Relaxed point defects in Li2In2BeMg5Te10 (P1)

Each is one defect in a periodic cell, named by the atoms that it adds and removes. Nearby atoms may have rearranged, and its site needn't be the most stable one. Unless it was free, the lattice is the bulk crystal's, which may come from another functional.

Li in place of one Te atom (Be3In6Li7Mg15Te29, charge -3), relaxed in r2SCAN+rVV10:
60
Lattice="-6.3551 -7.0163 -7.0668 -9.5256 7.0422 -0.0455 6.3413 0.0407 -14.2318" pbc="T T T"
Mg -3.045 -4.146 -20.039
Te -1.64 -6.318 -19.088
Mg -6.211 -1.135 -18.457
Te -4.841 -3.542 -17.847
Te 1.445 -3.349 -17.675
Be -3.176 1.526 -17.094
Mg -0.141 -5.518 -16.961
Te -1.758 -0.408 -16.433
Te -7.878 -0.492 -16.299
In -3.267 -2.663 -15.641
In -6.319 4.21 -15.567
Te -4.551 2.071 -15.074
Te 1.655 2.084 -15.101
Te -1.702 -4.835 -14.79
Li -0.026 0.108 -14.262
Li -6.303 0.107 -14.14
Te -1.548 5.107 -13.475
Te 1.481 -2.119 -13.413
Te -4.81 -2.043 -13.378
Mg -3.032 2.853 -12.818
Mg -9.532 2.7 -12.634
Mg -6.485 -4.206 -12.522
Te -7.837 0.612 -11.95
Te -1.371 0.817 -11.984
Te -4.696 -6.206 -11.671
Mg -9.734 -1.34 -11.461
Mg -2.906 -1.479 -11.417
Mg 2.932 -1.22 -11.193
Te -4.806 3.631 -10.755
Te -1.602 -3.746 -10.425
Be -0.014 1.561 -10.058
Mg -6.127 1.302 -9.865
Be -12.701 1.44 -9.83
In -6.27 -3.093 -9.301
Te -4.367 -0.694 -9.245
Te -11.163 -0.468 -9.214
Te 1.17 -0.432 -9.18
In -3.156 4.333 -8.541
Li -1.713 -0.505 -8.409
Te -1.323 2.251 -8.067
Te -4.45 -4.964 -7.803
In -9.45 3.837 -7.722
Te -7.101 1.713 -7.357
Li 2.776 0.276 -7.085
Li -9.26 -0.038 -7.007
Li -6.269 -6.813 -6.94
Li -4.457 0.178 -6.667
Te -7.637 -2.225 -6.573
Te -5.003 5.239 -6.624
Te -2.14 -1.354 -5.825
Mg -3.109 -3.964 -5.592
Mg -5.598 2.708 -5.25
Te -10.877 0.988 -4.84
Mg -6.331 -0.913 -4.425
Te -2.746 2.961 -4.355
Mg -0.06 -1.272 -3.986
Mg -3.783 0.494 -3.536
Te -7.961 3.415 -3.54
Te -1.704 -0.552 -1.843
In -6.276 4.254 -1.387

Li in place of one Te atom (Be3In6Li7Mg15Te29, charge +2, atomic moments summing to 0.5 μB), relaxed in r2SCAN+rVV10:
60
Lattice="-6.3551 -7.0163 -7.0668 -9.5256 7.0422 -0.0455 6.3413 0.0407 -14.2318" pbc="T T T"
Mg -3.051 -4.2 -19.829
Te -1.429 -6.277 -19.161
Mg -6.177 -1.395 -18.42
Te 1.664 -3.491 -17.753
Te -4.844 -3.765 -17.676
Be -3.186 1.307 -17.026
Mg -9.493 1.405 -17.013
Te -1.634 -0.542 -16.395
Te -7.801 -0.655 -16.295
In -6.072 4.15 -15.694
In -3.161 -2.757 -15.629
Te -4.501 1.945 -15.028
Te 1.648 2.211 -14.929
Te -1.575 -4.986 -14.746
Li 0 0.111 -14.25
Li -6.362 0.091 -14.16
Te 1.774 -1.924 -13.616
Te -1.503 5.014 -13.473
Mg -5.732 -4.559 -13.359
Te -4.759 -2.031 -13.446
Mg 0.248 -4.008 -12.82
Mg -2.953 2.746 -12.805
Mg -10.955 0.468 -12.08
Te -8.07 0.659 -12.101
Te -1.332 0.674 -11.95
Te -4.402 -6.429 -11.843
Mg 3.272 -1.288 -11.361
Mg -3.07 -1.378 -11.324
Li -9.171 -1.683 -11.059
Te -4.709 3.51 -10.696
Te -1.646 -3.74 -10.629
Be -0.037 1.322 -10.006
Mg -6.424 1.396 -9.996
Be -12.675 1.386 -9.843
Te -4.807 -0.733 -9.298
Te 1.457 -0.556 -9.329
Te -11.134 -0.516 -9.309
In -6.368 -3.023 -8.681
In -9.495 4.213 -8.537
In -2.987 4.179 -8.545
Te -1.42 1.883 -8.032
Te -4.5 -5.043 -7.903
Te -7.907 2.086 -7.785
Li -6.36 6.726 -7.306
Li -3.179 -0.09 -7.241
Li -9.555 0.026 -7.048
Li -15.714 0.064 -7.04
Te -7.906 -2.088 -6.468
Te -1.555 -2.053 -6.355
Te -4.521 4.856 -6.247
Mg -12.502 2.699 -5.677
Mg -6.291 2.766 -5.643
Te -4.625 0.666 -5.106
Te -10.851 0.688 -4.743
Mg -6.319 -1.368 -4.324
Mg -9.384 5.516 -4.294
Te -8.027 3.219 -3.487
Mg -3.432 0.927 -2.735
Te -1.341 -0.682 -2.076
In -6.359 4.274 -1.472

Mg in place of one Te atom (Be3In6Li6Mg16Te29, charge +2), relaxed in r2SCAN+rVV10:
60
Lattice="-6.3551 -7.0163 -7.0668 -9.5256 7.0422 -0.0455 6.3413 0.0407 -14.2318" pbc="T T T"
Mg -3.099 -4.134 -19.909
Te -1.526 -6.243 -19.19
Mg -6.241 -1.268 -18.437
Te 1.577 -3.491 -17.754
Te -4.939 -3.693 -17.749
Mg -0.105 -5.586 -16.981
Be -3.257 1.391 -17.038
Te -1.738 -0.51 -16.443
Te -7.82 -0.522 -16.253
In -3.311 -2.668 -15.687
In -6.161 4.167 -15.693
Te -4.524 1.999 -15.008
Te 1.528 2.17 -14.9
Te -1.763 -4.936 -14.786
Li -0.072 0.023 -14.266
Li -6.283 0.098 -14.125
Mg -5.212 -4.967 -13.814
Te 1.684 -2.019 -13.553
Te -1.609 5.081 -13.429
Te -4.925 -2.23 -13.318
Mg 0.063 -4.083 -12.834
Mg -2.967 2.764 -12.774
Te -1.37 0.644 -11.965
Te -7.991 0.69 -12
Te -4.236 -6.616 -11.834
Mg -7.813 -2.155 -11.712
Mg -10.764 0.054 -11.645
Mg -3.122 -1.389 -11.27
Mg 3.212 -1.252 -11.348
Te -4.688 3.596 -10.651
Te -1.66 -3.755 -10.58
Be -0.055 1.334 -10.046
Mg -6.313 1.452 -9.875
Be -12.766 1.394 -9.764
In -6.65 -2.908 -9.15
Te -4.77 -0.69 -9.213
Te 1.484 -0.484 -9.225
Te -11.233 -0.397 -8.988
In -2.846 4.19 -8.605
In -0.014 -2.772 -8.463
Te -4.757 -4.845 -8.05
Te -1.341 1.889 -8.033
Te -7.832 2.239 -7.721
Li -3.153 -0.004 -7.197
Li -6.127 6.564 -7.223
Li -6.252 -6.883 -7.028
Li -9.438 0.127 -6.926
Te -7.926 -2.109 -6.645
Te -1.601 -2.026 -6.33
Te -4.126 4.657 -6.06
Mg -12.686 2.757 -5.802
Mg -6.219 2.771 -5.53
Te -4.698 0.574 -5.073
Te -10.94 0.826 -4.763
Mg -6.455 -1.442 -4.416
Mg -9.426 5.526 -4.265
Te -8.028 3.263 -3.444
Mg -3.492 0.985 -2.73
Te -1.427 -0.668 -2.067
In -6.4 4.311 -1.379

Mg in place of one Te atom (Be3In6Li6Mg16Te29, charge +4), relaxed in r2SCAN+rVV10:
60
Lattice="-6.3551 -7.0163 -7.0668 -9.5256 7.0422 -0.0455 6.3413 0.0407 -14.2318" pbc="T T T"
Mg -3.249 -4.241 -19.856
Te -1.585 -6.28 -19.248
Mg -6.741 -1.834 -18.305
Te -4.961 -3.798 -17.68
Te 1.769 -3.762 -17.734
Mg -9.697 1.322 -17.074
Te -1.938 -0.526 -16.705
Be -2.806 1.699 -16.509
Te -7.846 -0.556 -16.212
In -3.405 -2.807 -15.559
In -6.17 4.274 -15.612
Te -4.599 2.009 -15.033
Te -1.639 -4.82 -14.889
Te 1.463 2.094 -14.901
Li -0.203 0.013 -14.303
Li -6.401 0.149 -14.018
Te 1.527 -2.034 -13.618
Te -1.72 5.075 -13.578
Te -4.849 -1.95 -13.392
Mg -6.265 -4.275 -12.805
Mg -3.068 2.741 -12.771
Mg -9.506 2.845 -12.785
Te -4.576 -6.272 -11.908
Te -1.419 0.706 -11.942
Te -7.925 0.803 -11.892
Mg -9.687 -1.226 -11.464
Mg 3.07 -1.266 -11.436
Mg -3.136 -1.341 -11.294
Te -8.088 -3.457 -10.754
Te -4.753 3.636 -10.72
Te -1.772 -3.703 -10.603
Be -3.261 -5.614 -9.993
Be -0.129 1.275 -9.965
Mg -6.306 1.537 -9.835
Te 1.41 -0.542 -9.295
Te -11.312 -0.439 -9.287
Te -4.746 -0.634 -9.134
In -6.295 -2.875 -8.672
In -0.161 -2.712 -8.553
In -3.01 4.188 -8.568
Li -8.734 -0.367 -8.455
Te -4.692 -5.075 -8.044
Te -1.443 1.965 -7.975
Te -8.033 2.162 -7.62
Li 2.999 0.168 -7.189
Li -6.432 -6.933 -7.098
Li -3.211 0.105 -7.046
Te -4.767 5.174 -6.631
Te -7.916 -2.114 -6.36
Te -1.561 -1.937 -6.295
Mg -3.439 -3.816 -5.997
Mg -6.154 3.078 -5.729
Mg -7.889 0.565 -5.224
Te -4.966 0.664 -4.997
Mg 0.085 -1.292 -4.171
Mg -6.169 -1.7 -4.118
Te -8.034 3.377 -3.526
Mg -3.345 1.428 -2.85
Te -1.596 -0.583 -2.137
In -6.291 4.305 -1.35

Mg in place of one Te atom (Be3In6Li6Mg16Te29, charge -2), relaxed in r2SCAN+rVV10:
60
Lattice="-6.3551 -7.0163 -7.0668 -9.5256 7.0422 -0.0455 6.3413 0.0407 -14.2318" pbc="T T T"
Mg -3.054 -4.17 -20.026
Te -1.604 -6.316 -19.122
Mg -6.196 -1.107 -18.473
Te -4.823 -3.506 -17.845
Te 1.545 -3.456 -17.62
Be -3.137 1.556 -17.086
Mg -0.155 -5.556 -16.948
Te -7.839 -0.468 -16.304
Te -1.783 -0.376 -16.27
In -3.303 -2.671 -15.592
In -6.269 4.232 -15.504
Te -4.515 2.094 -15.066
Te -1.693 -4.803 -14.778
Li 0.033 0.173 -14.173
Li -3.604 -6.667 -14.14
Li -6.284 0.142 -14.139
Te -1.526 5.118 -13.484
Te 1.489 -2.098 -13.401
Te -4.852 -2.039 -13.342
Mg -3.006 2.875 -12.818
Mg -6.535 -4.235 -12.57
Mg -9.521 2.719 -12.618
Te -7.83 0.627 -11.954
Te -1.398 0.819 -11.939
Te -4.722 -6.188 -11.651
Mg -9.726 -1.325 -11.469
Mg -2.902 -1.51 -11.426
Mg 2.948 -1.184 -11.201
Te -4.79 3.67 -10.77
Te -1.6 -3.733 -10.398
Be -0.005 1.609 -10.062
Mg -6.119 1.36 -9.904
Be -12.696 1.438 -9.816
In -6.316 -3.182 -9.276
Te -4.421 -0.699 -9.246
Te -11.14 -0.459 -9.213
Te 1.192 -0.369 -9.189
In -3.128 4.376 -8.578
Li -1.768 -0.384 -8.503
Te -1.325 2.288 -8.088
Te -4.442 -4.981 -7.784
In -9.407 3.993 -7.791
Te -7.072 1.731 -7.362
Li -6.275 -6.847 -7.003
Li -9.244 -0.013 -6.99
Te -4.963 5.354 -6.679
Mg -5.196 -0.303 -6.583
Te -7.581 -2.195 -6.467
Te -2.107 -1.41 -5.942
Mg -3.054 -4.022 -5.595
Mg -5.56 2.907 -5.377
Te -10.809 0.976 -4.831
Te -2.814 2.935 -4.387
Mg -6.396 -1.227 -4.061
Mg -0.03 -1.327 -4.034
Mg -3.693 0.327 -3.824
Te -7.893 3.404 -3.552
Te -1.712 -0.549 -1.939
In -6.238 4.256 -1.375
Te -4.64 2.06 -0.889

Mg in place of one Te atom (Be3In6Li6Mg16Te29, charge -4, atomic moments summing to 1 μB), relaxed in r2SCAN+rVV10:
60
Lattice="-6.3551 -7.0163 -7.0668 -9.5256 7.0422 -0.0455 6.3413 0.0407 -14.2318" pbc="T T T"
Mg -3.195 -4.068 -19.881
Te -1.648 -6.264 -19.274
Mg -6.304 -1.255 -18.39
Te 1.723 -3.385 -17.838
Te -4.906 -3.621 -17.62
Mg 0.04 -5.487 -17.23
Be -3.173 1.306 -17.016
Te -1.55 -0.541 -16.609
Te -7.896 -0.497 -16.288
In -3.081 -2.681 -15.615
In -5.706 4.586 -15.624
Te -1.524 -4.918 -14.986
Te -4.414 1.709 -15.012
Te 1.296 2.164 -14.77
Li -12.562 0.003 -14.272
Li -0.261 -0.057 -14.149
Li -6.314 -0.011 -14.102
Te 1.399 -2.132 -13.61
Te -4.601 -2.05 -13.376
Te -1.768 5.16 -13.401
Mg -3.047 2.712 -12.865
Mg -9.442 2.681 -12.777
Mg -5.915 -4.346 -12.487
Te -8.027 0.426 -11.993
Te -4.181 -6.405 -11.856
Te -1.377 0.793 -11.729
Mg 2.971 -1.287 -11.568
Mg -3.102 -1.308 -11.114
Te -5.008 3.512 -11.024
Mg -9.44 -1.774 -10.923
Te -1.642 -3.71 -10.565
Mg -6.338 1.292 -10.007
Be 0.068 1.36 -9.864
In -6.776 -3.44 -9.77
Be -12.623 1.36 -9.805
Te 1.567 -0.511 -9.251
Te -4.823 -0.76 -9.108
Te -11.179 -0.522 -9.088
In -3.033 4.057 -8.873
In 0.006 -2.743 -8.496
Te -4.451 -4.895 -7.956
Te -7.937 2.125 -7.83
Te -1.135 1.894 -7.708
Li -6.335 -6.691 -7.213
Li -3.173 -0.009 -7.157
Li -9.458 -0.063 -6.968
Te -7.889 -2.253 -6.767
Te -4.611 4.879 -6.446
Te -1.5 -2.006 -6.273
Mg -12.542 2.732 -5.748
Mg -6.438 2.928 -5.653
Mg -2.75 2.837 -5.534
Te -4.782 0.835 -4.957
Te -10.853 0.724 -4.769
Mg -6.355 -1.528 -4.62
Mg 0.096 -1.103 -4.166
Te -8.174 3.455 -3.433
Mg -3.434 2.244 -2.771
Te -1.422 0.428 -2.47
In -6.502 4.374 -1.307

Mg in place of one Te atom (Be3In6Li6Mg16Te29, charge +3, atomic moments summing to 0.4 μB), relaxed in r2SCAN+rVV10:
60
Lattice="-6.3551 -7.0163 -7.0668 -9.5256 7.0422 -0.0455 6.3413 0.0407 -14.2318" pbc="T T T"
Mg -3.145 -4.194 -19.91
Te -1.514 -6.233 -19.176
Mg -6.275 -1.26 -18.432
Te -4.991 -3.707 -17.779
Te 1.576 -3.507 -17.74
Mg -0.105 -5.597 -16.955
Be -3.254 1.388 -17.029
Te -1.766 -0.522 -16.4
Te -7.816 -0.524 -16.223
In -3.354 -2.691 -15.741
In -6.157 4.164 -15.683
Te -4.517 2.004 -15.008
Te 1.519 2.174 -14.936
Te -1.814 -4.939 -14.792
Li -0.062 0.034 -14.276
Li -6.253 0.12 -14.128
Mg -5.173 -5.072 -13.91
Te 1.685 -1.994 -13.56
Te -1.62 5.087 -13.435
Te -4.986 -2.306 -13.305
Mg 0.018 -4.029 -12.872
Mg -2.967 2.767 -12.779
Te -1.382 0.632 -11.99
Te -7.993 0.774 -12.023
Te -4.222 -6.648 -11.851
Mg -7.652 -2.004 -11.92
Mg -10.75 0.046 -11.658
Mg -3.1 -1.434 -11.36
Mg 3.213 -1.242 -11.353
Te -4.672 3.623 -10.652
Te -1.663 -3.755 -10.577
Be -0.086 1.312 -10.061
Mg -6.379 1.563 -9.886
Be -12.743 1.392 -9.815
Te -4.765 -0.6 -9.333
Te 1.475 -0.476 -9.226
Te -11.235 -0.392 -9
In -6.395 -2.796 -8.737
In -2.833 4.175 -8.599
In -0.03 -2.753 -8.451
Te -4.702 -4.929 -8.007
Te -1.358 1.856 -8.045
Te -7.818 2.291 -7.683
Li -3.17 -0.017 -7.195
Li -6.104 6.503 -7.238
Li -6.302 -6.921 -7.027
Li -9.472 0.217 -6.967
Te -8.025 -2.061 -6.569
Te -1.631 -2.031 -6.327
Te -4.027 4.619 -5.998
Mg -12.642 2.734 -5.735
Mg -6.189 2.782 -5.483
Te -4.745 0.524 -5.102
Te -10.917 0.79 -4.75
Mg -6.474 -1.463 -4.341
Mg -9.43 5.514 -4.277
Te -8.034 3.257 -3.437
Mg -3.552 0.898 -2.746
Te -1.433 -0.674 -2.086
In -6.417 4.324 -1.382

Mg in place of one Te atom (Be3In6Li6Mg16Te29, charge +1, atomic moments summing to 0.6 μB), relaxed in r2SCAN+rVV10:
60
Lattice="-6.3551 -7.0163 -7.0668 -9.5256 7.0422 -0.0455 6.3413 0.0407 -14.2318" pbc="T T T"
Mg -3.111 -4.121 -19.82
Te -1.522 -6.248 -19.139
Mg -6.191 -1.333 -18.425
Te -4.934 -3.743 -17.7
Te 1.543 -3.523 -17.737
Be -3.199 1.441 -17.09
Mg -9.656 1.406 -16.928
Te -1.61 -0.348 -16.517
Te -7.794 -0.558 -16.264
In -6.174 4.16 -15.708
In -3.249 -2.521 -15.551
Te -4.506 2.005 -15.05
Te 1.568 2.235 -14.889
Te -1.758 -5.145 -14.623
Li -0.052 0.092 -14.294
Li -6.274 0.09 -14.118
Mg -5.05 -4.936 -14.015
Te 1.668 -2.003 -13.577
Te -1.568 5.082 -13.446
Te -5.19 -2.284 -13.133
Mg 0.073 -4.071 -12.792
Mg -2.953 2.764 -12.808
Te -1.442 0.582 -12.002
Te -7.975 0.729 -11.986
Te -4.306 -6.576 -11.886
Mg -10.822 0.163 -11.885
Mg -7.768 -2.136 -11.7
Mg 3.223 -1.294 -11.363
Mg -3.276 -1.39 -11.25
Te -4.66 3.57 -10.651
Te -1.708 -3.714 -10.586
Be -0.092 1.312 -10.116
Mg -6.308 1.439 -9.859
Be -12.775 1.394 -9.816
Te 1.454 -0.526 -9.272
In -6.747 -2.945 -9.08
Te -4.831 -0.72 -9.114
Te -11.193 -0.388 -9.146
In -2.812 4.149 -8.581
In -0.052 -2.788 -8.46
Te -4.755 -4.877 -8.054
Te -1.305 1.844 -8.056
Te -7.84 2.241 -7.713
Li -3.111 -0.008 -7.204
Li -6.188 6.402 -7.225
Li -6.251 -6.891 -6.994
Li -9.477 0.107 -6.975
Te -7.926 -2.096 -6.545
Te -1.635 -2.064 -6.311
Te -4.094 4.628 -6.048
Mg -12.718 2.708 -5.79
Mg -6.2 2.764 -5.532
Te -4.603 0.618 -5.065
Te -10.938 0.808 -4.775
Mg -6.377 -1.379 -4.397
Mg -9.455 5.595 -4.276
Te -8.025 3.344 -3.484
Mg -3.417 1.093 -2.716
Te -1.436 -0.664 -2.039
In -6.368 4.362 -1.425

Be in place of one Te atom (Be4In6Li6Mg15Te29, charge +2), relaxed in r2SCAN+rVV10:
60
Lattice="-6.3551 -7.0163 -7.0668 -9.5256 7.0422 -0.0455 6.3413 0.0407 -14.2318" pbc="T T T"
Mg -3.096 -4.062 -19.918
Te -1.614 -6.209 -19.144
Mg -6.311 -1.246 -18.413
Te -4.925 -3.618 -17.684
Te 1.526 -3.482 -17.732
Be -3.27 1.44 -17.082
Mg -0.174 -5.572 -16.947
Te -1.691 -0.436 -16.522
Te -7.912 -0.524 -16.261
In -3.221 -2.564 -15.656
In -6.272 4.143 -15.605
Te -4.576 1.967 -15.055
Te -1.835 -4.859 -14.761
Te 1.442 2.251 -14.832
Mg -5.039 -4.922 -14.396
Li -0.094 0.046 -14.291
Li -6.335 0.026 -14.164
Te 1.542 -2.025 -13.508
Te -1.652 5.118 -13.44
Te -4.939 -2.207 -13.23
Mg -3.045 2.807 -12.834
Mg -0.026 -4.148 -12.683
Te -7.884 0.792 -12.126
Te -1.383 0.747 -12.015
Te -4.722 -6.088 -11.755
Be -5.611 -3.853 -11.528
Mg -9.845 -0.909 -11.493
Mg 3.122 -1.235 -11.342
Mg -3.11 -1.219 -11.184
Te -4.778 3.598 -10.736
Te -1.738 -3.611 -10.513
Be -0.155 1.391 -10.044
Mg -6.399 1.463 -9.912
Be -12.687 1.484 -9.802
In -6.134 -2.992 -9.205
Te -11.285 -0.452 -9.226
Te 1.399 -0.413 -9.188
Te -4.695 -0.516 -9.089
In -3.01 4.221 -8.638
In -0.101 -2.719 -8.379
Te -1.397 2.008 -8.027
Te -4.529 -4.975 -7.863
Te -8.034 2.156 -7.8
Li -9.537 -0.04 -7.075
Li -6.301 -6.827 -6.954
Li -3.131 0.133 -7.03
Li -6.351 6.835 -7.041
Te -7.827 -2.2 -6.891
Te -4.714 4.797 -6.449
Te -1.663 -1.961 -6.232
Mg -12.586 2.746 -5.645
Mg -6.442 2.765 -5.631
Te -4.801 0.686 -5.007
Te -10.886 0.738 -4.798
Mg -6.462 -1.461 -4.573
Mg -0.055 -1.319 -4.111
Te -8.145 3.402 -3.493
Mg -3.647 0.956 -2.624
Te -1.565 -0.643 -1.92
In -6.492 4.34 -1.415

Be in place of one Te atom (Be4In6Li6Mg15Te29, charge +4), relaxed in r2SCAN+rVV10:
60
Lattice="-6.3551 -7.0163 -7.0668 -9.5256 7.0422 -0.0455 6.3413 0.0407 -14.2318" pbc="T T T"
Li -0.091 -6.88 -21.179
Mg -3.195 -4.233 -19.861
Te -1.559 -6.226 -19.05
Mg -6.367 -1.294 -18.439
Te -5.002 -3.668 -17.759
Te 1.541 -3.439 -17.717
Be -3.283 1.42 -17.052
Mg -9.519 1.407 -16.975
Te -1.716 -0.377 -16.334
Te -7.86 -0.633 -16.198
In -3.211 -2.648 -15.884
In -6.205 4.189 -15.631
Te -4.596 1.986 -15.058
Te 1.53 2.273 -14.978
Te -1.769 -4.833 -14.731
Li -0.038 0.15 -14.217
Li -6.246 0.008 -14.149
Te 1.591 -1.949 -13.578
Te -1.696 5.096 -13.469
Te -4.563 -2.251 -13.378
Mg -6.225 -4.425 -13.274
Mg -3.086 2.798 -12.84
Mg -9.337 2.893 -12.831
Be -3.164 -4.245 -12.727
Te -7.913 0.666 -12.171
Te -1.403 0.782 -11.974
Te -4.644 -6.117 -11.801
Mg -10.066 -0.802 -11.552
Mg 3.109 -1.251 -11.366
Mg -2.971 -1.286 -11.192
Te -4.857 3.552 -10.773
Te -1.725 -3.739 -10.626
Be -0.143 1.421 -10.016
Mg -6.555 1.508 -9.96
Be -3.283 -5.527 -9.777
Te -4.914 -0.665 -9.362
Te 1.374 -0.404 -9.294
Te -11.426 -0.418 -9.218
In -3.194 4.265 -8.641
In 0.037 -2.643 -8.369
Te -1.629 1.979 -8.13
In -5.962 -2.686 -7.902
Te -4.594 -5.04 -7.777
Te -8.107 2.115 -7.801
Li -3.288 0.027 -7.293
Li 2.983 -0.063 -7.114
Li -9.757 0.099 -7.105
Te -4.917 4.894 -6.513
Te -8.096 -1.992 -6.363
Te -1.73 -1.97 -6.364
Mg -6.444 2.74 -5.66
Mg -12.54 2.722 -5.561
Te -4.775 0.644 -5.167
Te -10.92 0.688 -4.737
Mg -9.568 5.596 -4.292
Mg -6.465 -1.303 -4.203
Te -8.156 3.325 -3.528
Mg -3.625 0.921 -2.778
Te -1.503 -0.622 -2.066
In -6.548 4.299 -1.433

Be in place of one Te atom (Be4In6Li6Mg15Te29, charge -4), relaxed in r2SCAN+rVV10:
60
Lattice="-6.3551 -7.0163 -7.0668 -9.5256 7.0422 -0.0455 6.3413 0.0407 -14.2318" pbc="T T T"
Mg -3.162 -4.157 -19.983
Te -1.585 -6.314 -19.306
Mg -6.304 -1.32 -18.458
Te 1.733 -3.411 -17.754
Te -4.876 -3.658 -17.74
Mg 0.04 -5.528 -17.216
Be -3.213 1.359 -16.986
Te -1.617 -0.481 -16.427
Te -7.933 -0.634 -16.325
In -5.633 4.683 -15.674
In -3.149 -2.703 -15.639
Te -1.525 -4.909 -15.003
Te -4.531 1.833 -15.021
Te 1.324 2.136 -14.868
Li -12.628 0.051 -14.273
Li -6.331 -0.003 -14.161
Li -0.072 -0.142 -14.13
Te 1.601 -2.234 -13.52
Te -1.742 5.142 -13.49
Te -4.723 -2.091 -13.444
Mg -3.025 2.704 -12.893
Mg -9.42 2.639 -12.801
Mg -6.3 -4.237 -12.512
Te -7.979 0.406 -12.02
Te -4.324 -6.275 -11.949
Te -1.374 0.723 -11.871
Mg 3.084 -1.325 -11.431
Mg -9.168 -2.127 -11.271
Mg -3.134 -1.354 -11.281
Te -4.776 3.505 -10.766
Be -7.777 -4.082 -10.584
Te -1.679 -3.719 -10.645
Mg -6.373 1.296 -9.996
Be -0.018 1.407 -9.969
Be -12.633 1.307 -9.927
Te -11.125 -0.62 -9.368
Te 1.498 -0.458 -9.264
Te -4.675 -0.672 -9.118
In -6.425 -3.03 -8.961
In -0.061 -2.71 -8.564
In -3.083 4.105 -8.561
Te -1.291 2.033 -7.97
Te -4.369 -4.999 -7.916
Te -8.024 2.141 -7.886
Li -6.391 -6.761 -7.332
Li -9.607 -0.042 -7.082
Li -3.114 0.164 -7.066
Te -7.914 -2.107 -6.468
Te -4.709 4.936 -6.451
Te -1.529 -1.958 -6.311
Mg -12.525 2.782 -5.687
Mg -6.488 2.906 -5.72
Te -4.929 0.768 -5.123
Te -10.885 0.718 -4.747
Mg -6.356 -1.439 -4.33
Mg 0.076 -1.075 -4.187
Te -8.205 3.459 -3.475
Mg -3.717 2.147 -3.084
Te -1.452 0.627 -2.621
In -6.452 4.371 -1.397

Be in place of one Te atom (Be4In6Li6Mg15Te29, charge +3, atomic moments summing to 0.5 μB), loosely relaxed in r2SCAN+rVV10:
60
Lattice="-6.3551 -7.0163 -7.0668 -9.5256 7.0422 -0.0455 6.3413 0.0407 -14.2318" pbc="T T T"
Li -0.048 -6.843 -21.19
Mg -3.119 -4.117 -19.928
Te -1.609 -6.217 -19.125
Mg -6.327 -1.259 -18.414
Te -4.93 -3.624 -17.7
Te 1.511 -3.486 -17.712
Be -3.284 1.445 -17.083
Mg -0.163 -5.594 -16.93
Te -1.702 -0.422 -16.494
Te -7.894 -0.531 -16.247
In -3.185 -2.602 -15.706
In -6.29 4.131 -15.578
Te -4.58 1.969 -15.054
Te 1.442 2.256 -14.872
Te -1.848 -4.885 -14.76
Mg -5.07 -4.943 -14.389
Li -0.07 0.052 -14.304
Li -6.337 0.064 -14.153
Te 1.525 -2.024 -13.493
Te -1.658 5.135 -13.454
Te -4.927 -2.2 -13.263
Mg -3.05 2.826 -12.846
Mg -0.042 -4.152 -12.7
Te -7.908 0.79 -12.132
Te -1.35 0.785 -12.054
Te -4.733 -6.109 -11.732
Be -5.153 -3.789 -11.473
Mg -9.869 -0.912 -11.511
Mg -3.041 -1.212 -11.303
Mg 3.116 -1.242 -11.34
Te -4.771 3.604 -10.74
Te -1.779 -3.624 -10.519
Be -0.151 1.406 -10.063
Mg -6.47 1.537 -9.934
Be -12.666 1.435 -9.83
Te -11.28 -0.479 -9.223
Te -4.644 -0.426 -9.219
Te 1.378 -0.414 -9.196
In -5.881 -2.87 -8.779
In -3.012 4.23 -8.634
In -0.129 -2.698 -8.378
Te -1.406 2.005 -8.057
Te -4.504 -5.1 -7.841
Te -8.071 2.168 -7.799
Li -9.571 0.001 -7.088
Li -6.346 6.804 -7.088
Li -3.126 0.155 -7.049
Te -7.858 -2.171 -6.833
Te -4.726 4.781 -6.456
Te -1.719 -1.964 -6.25
Mg -12.58 2.737 -5.585
Mg -6.468 2.772 -5.631
Te -4.846 0.665 -5.075
Te -10.89 0.715 -4.794
Mg -6.481 -1.455 -4.494
Mg -0.13 -1.337 -4.108
Te -8.177 3.408 -3.504
Mg -3.712 0.928 -2.682
Te -1.626 -0.642 -1.928
In -6.519 4.329 -1.426

Be in place of one Te atom (Be4In6Li6Mg15Te29, charge +1, atomic moments summing to 0.6 μB), relaxed in r2SCAN+rVV10:
60
Lattice="-6.3551 -7.0163 -7.0668 -9.5256 7.0422 -0.0455 6.3413 0.0407 -14.2318" pbc="T T T"
Mg -3.11 -4.088 -19.808
Te -1.596 -6.25 -19.133
Mg -6.279 -1.319 -18.385
Te 1.539 -3.494 -17.735
Te -4.942 -3.688 -17.647
Be -3.139 1.476 -17.132
Mg -0.22 -5.551 -16.902
Te -1.433 -0.256 -16.662
Te -7.913 -0.518 -16.272
In -3.262 -2.185 -15.607
In -6.25 4.09 -15.601
Te -4.508 1.933 -15.091
Te -1.901 -4.731 -14.787
Te 1.483 2.283 -14.805
Mg -4.955 -4.726 -14.489
Li -0.058 0.074 -14.293
Li -6.303 -0.001 -14.161
Te 1.556 -2.05 -13.52
Te -1.635 5.095 -13.434
Te -5.202 -2.283 -13.03
Mg -3.019 2.767 -12.842
Mg -0.087 -4.145 -12.715
Te -7.893 0.836 -12.147
Te -1.444 0.639 -12.033
Te -4.78 -6.044 -11.748
Mg -9.82 -0.906 -11.511
Be -5.844 -3.906 -11.386
Mg 3.13 -1.283 -11.34
Mg -3.237 -1.298 -11.197
Te -4.75 3.556 -10.735
Te -1.762 -3.631 -10.511
Be -0.162 1.352 -10.105
Mg -6.39 1.426 -9.918
Be -3.212 -5.565 -9.764
Te -11.286 -0.442 -9.247
Te 1.405 -0.447 -9.212
In -6.302 -3.067 -9.075
Te -4.776 -0.606 -9.058
In -2.968 4.193 -8.633
In -0.087 -2.74 -8.406
Te -1.364 1.966 -8.057
Te -4.531 -4.997 -7.822
Te -8.018 2.133 -7.796
Li -9.564 -0.028 -7.073
Li -3.066 0.07 -7.144
Li -6.329 6.926 -7.074
Li -6.299 -6.864 -6.959
Te -7.868 -2.191 -6.771
Te -4.718 4.843 -6.485
Te -1.655 -2.017 -6.243
Mg -12.566 2.69 -5.62
Mg -6.4 2.779 -5.648
Te -4.642 0.766 -5.094
Te -10.859 0.695 -4.765
Mg -6.319 -1.378 -4.619
Mg -0.071 -1.257 -4.136
Te -8.12 3.484 -3.54
Mg -3.702 0.914 -2.607
Te -1.591 -0.667 -1.916
In -6.475 4.342 -1.417
